Relaxed structures: Fm-3m NaF(100) on I-42d CuGaS2(101)

9 cells of NaF(100) on 3 of CuGaS2(101), with [01-2] along [1-3-1]; the film is strained by +3.2% and −2.8% in the plane and +0.2% along its normal. The learned potential PET-MAD placed the film on the substrate, for up to three pairs of terminations. DFT then relaxed up to 6 Å on each side of the interface, with the rest of the substrate held and the rest of the film rigid, and the same atoms of each slab alone.

The interface (30 Cu, 72 F, 30 Ga, 72 Na and 60 S atoms), relaxed in r2SCAN+rVV10:
264
Lattice="7.9583 5.8653 0 -7.9583 5.8653 0 0 0 56" pbc="T T F"
S -6.631 5.031 7.456
S -1.326 5.031 7.456
S 3.98 5.031 7.456
S 1.266 2.735 8.444
S -1.387 8.601 8.444
S 3.919 8.601 8.444
Ga -5.686 6.636 8.582
Ga -0.381 6.636 8.582
Ga 4.925 6.636 8.582
Ga -2.661 4.394 9.136
Ga 2.645 4.394 9.136
Ga -0.008 10.259 9.136
S -3.904 6.236 9.865
S 1.401 6.236 9.865
S 6.707 6.236 9.865
Cu 0.099 2.175 10.325
Cu -2.554 8.04 10.325
Cu 2.752 8.04 10.325
S -1.339 3.873 10.966
S 3.967 3.873 10.966
S 1.314 9.738 10.966
Cu -5.339 5.646 11.547
Cu -0.033 5.646 11.547
Cu 5.272 5.646 11.547
S 1.327 1.569 12.159
S -1.326 7.435 12.159
S 3.98 7.435 12.159
Ga -2.653 3.332 12.748
Ga 2.653 3.332 12.748
Ga 0 9.197 12.748
S -3.982 5.098 13.34
S 1.324 5.098 13.34
S 6.629 5.098 13.34
Ga 0 0.999 13.931
Ga -2.653 6.865 13.931
Ga 2.653 6.865 13.931
S -1.326 2.767 14.525
S -3.979 8.632 14.525
S 1.326 8.632 14.525
Cu -5.306 4.532 15.114
Cu 0 4.532 15.114
Cu 5.306 4.532 15.114
S -6.629 6.298 15.706
S -1.324 6.298 15.706
S 3.982 6.298 15.706
Cu -2.653 2.199 16.297
Cu 2.653 2.199 16.297
Cu 0 8.065 16.297
S -3.979 3.964 16.887
S 1.326 3.964 16.887
S -1.326 9.83 16.887
Ga -2.653 5.732 17.48
Ga 2.653 5.732 17.48
Ga 0 11.597 17.48
S -1.329 1.633 18.072
S -3.982 7.498 18.072
S 1.324 7.498 18.072
Ga 0 3.399 18.663
Ga -2.653 9.264 18.663
Ga 2.653 9.264 18.663
S -6.632 5.166 19.257
S -1.326 5.166 19.257
S 3.979 5.166 19.257
Cu -5.306 6.931 19.846
Cu 0 6.932 19.846
Cu 5.306 6.931 19.846
S 1.329 2.832 20.438
S -1.324 8.698 20.438
S 3.982 8.698 20.438
Cu -2.653 4.599 21.029
Cu 2.653 4.599 21.029
Cu 0 10.464 21.029
S -3.979 6.364 21.618
S 1.326 6.364 21.618
S 6.632 6.364 21.618
Ga 0 2.266 22.212
Ga -2.653 8.131 22.212
Ga 2.653 8.131 22.212
S -1.329 4.032 22.804
S 3.977 4.032 22.804
S 1.324 9.898 22.804
Ga -5.306 5.798 23.395
Ga 0 5.798 23.395
Ga 5.306 5.799 23.395
S 1.326 1.701 23.989
S -1.326 7.566 23.989
S 3.979 7.566 23.989
Cu -2.653 3.466 24.578
Cu 2.653 3.466 24.578
Cu 0 9.331 24.578
S -3.966 5.228 25.163
S 1.328 5.226 25.175
S 6.638 5.231 25.17
Cu -0.005 1.131 25.761
Cu -2.649 6.99 25.758
Cu 2.656 6.987 25.764
S -3.955 8.774 26.317
S 1.334 8.765 26.326
S -1.334 2.893 26.35
Ga -5.29 4.643 26.932
Ga 0.005 4.632 26.95
Ga 5.319 4.654 26.953
S -6.572 6.446 27.479
S -1.292 6.438 27.498
S 4.015 6.449 27.514
Ga 2.761 2.33 28.137
Ga 0.07 8.183 28.144
Ga -2.566 2.315 28.199
S 1.391 4.111 28.723
S -3.9 4.155 28.732
S -1.278 9.972 28.737
Cu -0.23 0.268 28.916
Cu 2.375 6.154 28.944
Cu -2.918 6.213 28.951
Cu 2.528 8.984 29.811
Cu 0.136 2.839 29.929
S -4.283 7.546 30.049
S -1.591 1.578 30.062
S 1.015 7.505 30.053
Cu -2.642 8.964 30.089
F -2.414 9.281 32.213
F 1.025 2.795 32.314
F 2.024 9.937 32.41
Na 3.265 3.095 32.532
Na 0.645 5.114 32.505
F 2.879 5.361 32.542
Na 5.091 5.793 32.458
Na -6.384 6.359 32.478
Na -0.177 9.595 32.516
Na -3.745 4.408 32.576
F -1.547 4.731 32.573
F 7.327 5.986 32.627
Na -1.991 6.956 32.604
Na 2.399 7.626 32.649
Na -1.178 2.462 32.664
F 4.568 8.021 32.678
F -4.179 6.657 32.764
F 0.171 7.345 32.797
Na 1.099 2.771 34.83
F 3.311 3.114 34.817
F 0.666 5.026 34.848
Na 2.871 5.388 34.839
F 5.083 5.686 34.819
F -6.423 6.375 34.843
Na -2.434 9.296 34.821
F -0.231 9.623 34.845
Na 1.983 9.955 34.839
F -1.105 2.452 34.89
F -3.766 4.396 34.891
Na -1.555 4.747 34.864
Na 7.293 6.024 34.864
Na -4.212 6.678 34.934
F -2.008 7.037 34.901
F 2.417 7.669 34.909
Na 4.628 7.986 34.906
Na 0.207 7.332 34.958
F 1.106 2.775 37.145
Na 3.31 3.111 37.142
Na 0.662 5.047 37.15
F 2.87 5.384 37.145
Na 5.079 5.705 37.141
F -2.44 9.298 37.14
F 1.979 9.952 37.149
Na -1.106 2.454 37.161
Na -3.765 4.403 37.163
F -1.552 4.738 37.157
F 7.286 6.035 37.154
Na -6.424 6.363 37.152
F -4.214 6.693 37.179
Na -2.002 7.018 37.172
F 0.214 7.337 37.188
Na 2.427 7.668 37.171
F 4.641 7.984 37.171
Na -0.23 9.624 37.15
F -1.111 2.453 39.448
Na 1.099 2.779 39.448
F 3.31 3.105 39.448
F -3.764 4.408 39.448
Na -1.553 4.734 39.448
F 0.657 5.06 39.448
Na 2.868 5.386 39.448
F 5.079 5.712 39.448
Na 7.289 6.038 39.448
F -6.417 6.364 39.448
Na -4.206 6.689 39.448
F -1.996 7.015 39.448
Na 0.215 7.341 39.448
F 2.426 7.667 39.448
Na 4.636 7.993 39.448
Na -2.438 9.296 39.448
F -0.227 9.622 39.448
Na 1.984 9.948 39.448
Na -1.111 2.453 41.724
F 1.099 2.779 41.724
Na 3.31 3.105 41.724
Na -3.764 4.408 41.724
F -1.553 4.734 41.724
Na 0.657 5.06 41.724
F 2.868 5.386 41.724
Na 5.079 5.712 41.724
F 7.289 6.038 41.724
Na -6.417 6.364 41.724
F -4.206 6.689 41.724
Na -1.996 7.015 41.724
F 0.215 7.341 41.724
Na 2.426 7.667 41.724
F 4.636 7.993 41.724
F -2.438 9.296 41.724
Na -0.227 9.622 41.724
F 1.984 9.948 41.724
F -1.111 2.453 44.001
Na 1.099 2.779 44.001
F 3.31 3.105 44.001
F -3.764 4.408 44.001
Na -1.553 4.734 44.001
F 0.657 5.06 44.001
Na 2.868 5.386 44.001
F 5.079 5.712 44.001
Na 7.289 6.038 44.001
F -6.417 6.364 44.001
Na -4.206 6.689 44.001
F -1.996 7.015 44.001
Na 0.215 7.341 44.001
F 2.426 7.667 44.001
Na 4.636 7.993 44.001
Na -2.438 9.296 44.001
F -0.227 9.622 44.001
Na 1.984 9.948 44.001
Na -1.106 2.458 46.294
F 1.106 2.783 46.288
Na 3.315 3.11 46.294
Na -3.759 4.413 46.294
F -1.547 4.738 46.288
Na 0.663 5.065 46.294
F 2.875 5.39 46.288
Na 5.084 5.717 46.294
F 7.296 6.042 46.288
Na -6.411 6.368 46.294
F -4.199 6.693 46.288
Na -1.99 7.02 46.294
F 0.222 7.345 46.288
Na 2.431 7.672 46.294
F 4.643 7.997 46.288
F -2.431 9.3 46.288
Na -0.222 9.627 46.294
F 1.99 9.952 46.288
F -1.11 2.453 48.6
Na 1.099 2.778 48.566
F 3.311 3.104 48.6
F -3.763 4.408 48.6
Na -1.553 4.733 48.566
F 0.658 5.059 48.6
Na 2.868 5.385 48.566
F 5.08 5.711 48.6
Na 7.289 6.037 48.566
F -6.416 6.363 48.6
Na -4.206 6.689 48.566
F -1.994 7.014 48.6
Na 0.215 7.34 48.566
F 2.427 7.666 48.6
Na 4.636 7.992 48.566
Na -2.438 9.295 48.566
F -0.226 9.621 48.6
Na 1.984 9.947 48.566

The strained slab of Fm-3m NaF(100) alone (72 F and 72 Na atoms), relaxed in r2SCAN+rVV10:
144
Lattice="7.9583 5.8653 0 -7.9583 5.8653 0 0 0 30.24" pbc="T T F"
Na -1.108 2.459 7.135
F 1.103 2.784 7.1
Na 3.313 3.11 7.133
Na -3.761 4.411 7.134
F -1.549 4.739 7.102
Na 0.66 5.066 7.135
F 2.872 5.391 7.102
Na 5.083 5.718 7.137
F 7.293 6.043 7.105
Na -6.413 6.368 7.135
F -4.202 6.693 7.102
Na -1.991 7.022 7.134
F 0.221 7.344 7.1
Na 2.432 7.67 7.134
F 4.64 7.996 7.102
F -2.434 9.301 7.1
Na -0.223 9.627 7.133
F 1.988 9.952 7.099
F -1.108 2.459 9.416
Na 1.102 2.785 9.409
F 3.314 3.11 9.414
F -3.761 4.414 9.415
Na -1.549 4.742 9.409
F 0.661 5.065 9.417
Na 2.87 5.39 9.412
F 5.082 5.717 9.421
Na 7.293 6.042 9.411
F -6.412 6.368 9.416
Na -4.203 6.692 9.407
F -1.992 7.022 9.415
Na 0.219 7.348 9.408
F 2.431 7.673 9.415
Na 4.639 7.998 9.413
Na -2.435 9.302 9.41
F -0.223 9.628 9.415
Na 1.987 9.951 9.408
Na -1.107 2.461 11.702
F 1.107 2.785 11.703
Na 3.315 3.112 11.7
Na -3.76 4.418 11.703
F -1.546 4.741 11.701
Na 0.662 5.062 11.704
F 2.874 5.394 11.7
Na 5.085 5.721 11.699
F 7.296 6.046 11.702
Na -6.412 6.369 11.701
F -4.2 6.697 11.701
Na -1.992 7.028 11.702
F 0.219 7.349 11.701
Na 2.429 7.673 11.702
F 4.641 8.002 11.701
F -2.432 9.305 11.703
Na -0.222 9.629 11.704
F 1.989 9.955 11.702
F -1.105 2.46 13.988
Na 1.105 2.786 13.988
F 3.316 3.112 13.988
F -3.758 4.415 13.988
Na -1.548 4.741 13.988
F 0.663 5.067 13.988
Na 2.874 5.393 13.988
F 5.084 5.719 13.988
Na 7.295 6.045 13.988
F -6.411 6.37 13.988
Na -4.2 6.696 13.988
F -1.99 7.022 13.988
Na 0.221 7.348 13.988
F 2.432 7.674 13.988
Na 4.642 8 13.988
Na -2.432 9.303 13.988
F -0.221 9.629 13.988
Na 1.989 9.955 13.988
Na -1.105 2.46 16.265
F 1.105 2.786 16.265
Na 3.316 3.112 16.265
Na -3.758 4.415 16.265
F -1.548 4.741 16.265
Na 0.663 5.067 16.265
F 2.874 5.393 16.265
Na 5.084 5.719 16.265
F 7.295 6.045 16.265
Na -6.411 6.37 16.265
F -4.2 6.696 16.265
Na -1.99 7.022 16.265
F 0.221 7.348 16.265
Na 2.432 7.674 16.265
F 4.642 8 16.265
F -2.432 9.303 16.265
Na -0.221 9.629 16.265
F 1.989 9.955 16.265
F -1.105 2.46 18.542
Na 1.105 2.786 18.542
F 3.316 3.112 18.542
F -3.758 4.415 18.542
Na -1.548 4.741 18.542
F 0.663 5.067 18.542
Na 2.874 5.393 18.542
F 5.084 5.719 18.542
Na 7.295 6.045 18.542
F -6.411 6.37 18.542
Na -4.2 6.696 18.542
F -1.99 7.022 18.542
Na 0.221 7.348 18.542
F 2.432 7.674 18.542
Na 4.642 8 18.542
Na -2.432 9.303 18.542
F -0.221 9.629 18.542
Na 1.989 9.955 18.542
Na -1.1 2.465 20.834
F 1.112 2.79 20.828
Na 3.321 3.117 20.834
Na -3.753 4.42 20.834
F -1.541 4.745 20.828
Na 0.668 5.072 20.834
F 2.88 5.397 20.828
Na 5.09 5.724 20.834
F 7.302 6.049 20.828
Na -6.406 6.375 20.834
F -4.194 6.7 20.828
Na -1.984 7.027 20.834
F 0.228 7.352 20.828
Na 2.437 7.679 20.834
F 4.649 8.004 20.828
F -2.425 9.307 20.828
Na -0.216 9.634 20.834
F 1.996 9.959 20.828
F -1.105 2.459 23.141
Na 1.105 2.785 23.107
F 3.317 3.111 23.141
F -3.757 4.415 23.141
Na -1.548 4.74 23.107
F 0.664 5.066 23.141
Na 2.874 5.392 23.107
F 5.085 5.718 23.141
Na 7.295 6.044 23.107
F -6.41 6.37 23.141
Na -4.2 6.696 23.107
F -1.989 7.021 23.141
Na 0.221 7.347 23.107
F 2.433 7.673 23.141
Na 4.642 7.999 23.107
Na -2.432 9.302 23.107
F -0.22 9.628 23.141
Na 1.989 9.954 23.107

The interface (30 Cu, 72 F, 30 Ga, 72 Na and 60 S atoms), relaxed in r2SCAN+rVV10:
264
Lattice="7.9583 5.8653 0 -7.9583 5.8653 0 0 0 56" pbc="T T F"
S -1.647 1.563 7.309
S -4.299 7.428 7.309
S 1.006 7.428 7.309
Cu -0.073 0.267 7.863
Cu -2.726 6.132 7.863
Cu 2.58 6.132 7.863
Cu -0.305 2.854 8.516
Cu -2.958 8.719 8.516
Cu 2.348 8.719 8.516
S -6.537 4.95 8.815
S -1.231 4.95 8.815
S 4.074 4.95 8.815
Ga -5.22 6.821 9.267
Ga 0.085 6.821 9.267
Ga 5.391 6.821 9.267
S 1.361 2.685 9.972
S -1.292 8.55 9.972
S 4.013 8.55 9.972
Ga -2.66 4.486 10.561
Ga 2.645 4.486 10.561
Ga -0.008 10.351 10.561
S -3.987 6.245 11.146
S 1.318 6.245 11.146
S 6.624 6.245 11.146
Cu 0.001 2.138 11.723
Cu -2.652 8.004 11.723
Cu 2.654 8.004 11.723
S -1.324 3.899 12.322
S 3.982 3.899 12.322
S 1.329 9.764 12.322
Cu -5.306 5.665 12.914
Cu 0 5.665 12.914
Cu 5.306 5.665 12.914
S 1.326 1.565 13.503
S -1.326 7.43 13.503
S 3.979 7.43 13.503
Ga -2.653 3.332 14.097
Ga 2.653 3.332 14.097
Ga 0 9.197 14.097
S -3.982 5.098 14.688
S 1.324 5.098 14.688
S 6.629 5.098 14.688
Ga 0 0.999 15.28
Ga -2.653 6.865 15.28
Ga 2.653 6.865 15.28
S -1.326 2.767 15.874
S -3.979 8.632 15.874
S 1.326 8.632 15.874
Cu -5.306 4.532 16.463
Cu 0 4.532 16.463
Cu 5.306 4.532 16.463
S -6.629 6.298 17.054
S -1.324 6.298 17.054
S 3.982 6.298 17.054
Cu -2.653 2.199 17.646
Cu 2.653 2.199 17.646
Cu 0 8.065 17.646
S -3.979 3.964 18.235
S 1.326 3.964 18.235
S -1.326 9.83 18.235
Ga -2.653 5.732 18.829
Ga 2.653 5.732 18.829
Ga 0 11.597 18.829
S -1.329 1.633 19.42
S -3.982 7.498 19.42
S 1.324 7.498 19.42
Ga 0 3.399 20.012
Ga -2.653 9.264 20.012
Ga 2.653 9.264 20.012
S -6.632 5.166 20.605
S -1.326 5.166 20.605
S 3.979 5.166 20.605
Cu -5.306 6.931 21.195
Cu 0 6.932 21.195
Cu 5.306 6.931 21.195
S 1.329 2.832 21.786
S -1.324 8.698 21.786
S 3.982 8.698 21.786
Cu -2.653 4.599 22.378
Cu 2.653 4.599 22.378
Cu 0 10.464 22.378
S -3.979 6.364 22.967
S 1.326 6.364 22.967
S 6.632 6.364 22.967
Ga 0 2.266 23.561
Ga -2.653 8.131 23.561
Ga 2.653 8.131 23.561
S -1.329 4.032 24.152
S 3.977 4.032 24.152
S 1.324 9.898 24.152
Ga -5.295 5.793 24.741
Ga 0.011 5.794 24.744
Ga 5.317 5.794 24.746
S 1.334 1.689 25.334
S -1.323 7.551 25.339
S 3.985 7.557 25.339
Cu -2.647 3.466 25.948
Cu 2.653 3.468 25.941
Cu 0.001 9.327 25.942
S -3.986 5.235 26.516
S 1.327 5.243 26.516
S 6.635 5.239 26.521
Cu 0.101 1.062 27.171
Cu -2.562 6.921 27.176
Cu 2.736 6.942 27.171
S -1.215 2.881 27.625
S -3.882 8.742 27.62
S 1.398 8.746 27.649
Ga -5.314 4.734 28.335
Ga 0.018 4.729 28.349
Ga 5.312 4.729 28.34
Ga -2.987 2.48 28.91
Ga 2.321 2.48 28.933
S 3.941 6.393 29.037
Ga -0.355 8.333 28.97
S -6.676 6.391 29.054
S -1.374 6.37 29.053
S -3.932 4.125 29.963
S 1.421 4.157 29.982
S -1.363 9.935 30.04
F 3.044 3.236 32.613
Na 3.469 5.539 32.647
F -0.464 8.45 32.616
F 0.382 1.305 32.676
Na -1.82 1.627 32.732
Na 0.809 3.573 32.707
F -1.4 3.896 32.664
F -5.819 4.569 32.704
F 5.681 5.238 32.704
F 1.261 5.889 32.665
Na -0.957 6.172 32.651
F -3.162 6.528 32.671
Na -5.373 6.826 32.699
F 3.941 7.812 32.677
Na 1.746 8.158 32.696
Na -2.692 8.801 32.654
Na -0.057 10.771 32.683
Na -3.602 4.245 32.754
Na 3.043 3.258 34.944
F -0.944 6.189 34.948
Na -0.496 8.468 34.944
F -2.704 8.799 34.945
Na 0.386 1.3 34.974
F -1.823 1.635 34.984
F 0.83 3.584 34.963
Na -1.383 3.913 34.972
F -3.596 4.237 34.989
Na -5.811 4.563 34.982
Na 5.684 5.213 34.972
F 3.472 5.532 34.95
Na 1.266 5.87 34.956
Na -3.15 6.525 34.965
F -5.362 6.846 34.968
Na 3.923 7.81 34.973
F 1.715 8.149 34.967
F -0.063 10.75 34.963
F 3.04 3.258 37.243
F 1.268 5.865 37.247
Na -0.941 6.191 37.249
F -0.5 8.47 37.243
Na -2.709 8.797 37.248
F 0.386 1.302 37.254
Na -1.825 1.629 37.262
Na 0.83 3.584 37.253
F -1.381 3.912 37.254
Na -3.594 4.235 37.262
F -5.806 4.562 37.257
F 5.688 5.212 37.252
Na 3.476 5.535 37.251
F -3.15 6.519 37.25
Na -5.361 6.844 37.256
F 3.921 7.817 37.254
Na 1.71 8.145 37.255
Na -0.06 10.75 37.255
Na 0.385 1.303 39.541
F -1.826 1.629 39.541
Na 3.038 3.258 39.541
F 0.827 3.584 39.541
Na -1.383 3.91 39.541
F -3.594 4.236 39.541
Na -5.805 4.562 39.541
Na 5.691 5.213 39.541
F 3.48 5.539 39.541
Na 1.269 5.865 39.541
F -0.941 6.191 39.541
Na -3.152 6.517 39.541
F -5.363 6.843 39.541
Na 3.922 7.82 39.541
F 1.711 8.146 39.541
Na -0.499 8.472 39.541
F -2.71 8.798 39.541
F -0.057 10.753 39.541
F 0.385 1.303 41.818
Na -1.826 1.629 41.818
F 3.038 3.258 41.818
Na 0.827 3.584 41.818
F -1.383 3.91 41.818
Na -3.594 4.236 41.818
F -5.805 4.562 41.818
F 5.691 5.213 41.818
Na 3.48 5.539 41.818
F 1.269 5.865 41.818
Na -0.941 6.191 41.818
F -3.152 6.517 41.818
Na -5.363 6.843 41.818
F 3.922 7.82 41.818
Na 1.711 8.146 41.818
F -0.499 8.472 41.818
Na -2.71 8.798 41.818
Na -0.057 10.753 41.818
Na 0.385 1.303 44.094
F -1.826 1.629 44.094
Na 3.038 3.258 44.094
F 0.827 3.584 44.094
Na -1.383 3.91 44.094
F -3.594 4.236 44.094
Na -5.805 4.562 44.094
Na 5.691 5.213 44.094
F 3.48 5.539 44.094
Na 1.269 5.865 44.094
F -0.941 6.191 44.094
Na -3.152 6.517 44.094
F -5.363 6.843 44.094
Na 3.922 7.82 44.094
F 1.711 8.146 44.094
Na -0.499 8.472 44.094
F -2.71 8.798 44.094
F -0.057 10.753 44.094
F 0.378 1.307 46.381
Na -1.831 1.634 46.387
F 3.031 3.262 46.381
Na 0.822 3.589 46.387
F -1.39 3.914 46.381
Na -3.599 4.241 46.387
F -5.811 4.566 46.381
F 5.684 5.218 46.381
Na 3.475 5.544 46.387
F 1.262 5.869 46.381
Na -0.947 6.196 46.387
F -3.159 6.521 46.381
Na -5.368 6.848 46.387
F 3.915 7.824 46.381
Na 1.706 8.151 46.387
F -0.506 8.476 46.381
Na -2.715 8.803 46.387
Na -0.062 10.758 46.387
Na 0.385 1.302 48.659
F -1.827 1.628 48.693
Na 3.038 3.257 48.659
F 0.826 3.583 48.693
Na -1.383 3.909 48.659
F -3.595 4.235 48.693
Na -5.805 4.561 48.659
Na 5.691 5.213 48.659
F 3.479 5.539 48.693
Na 1.269 5.864 48.659
F -0.942 6.19 48.693
Na -3.152 6.516 48.659
F -5.364 6.842 48.693
Na 3.922 7.819 48.659
F 1.71 8.145 48.693
Na -0.499 8.471 48.659
F -2.711 8.797 48.693
F -0.058 10.752 48.693
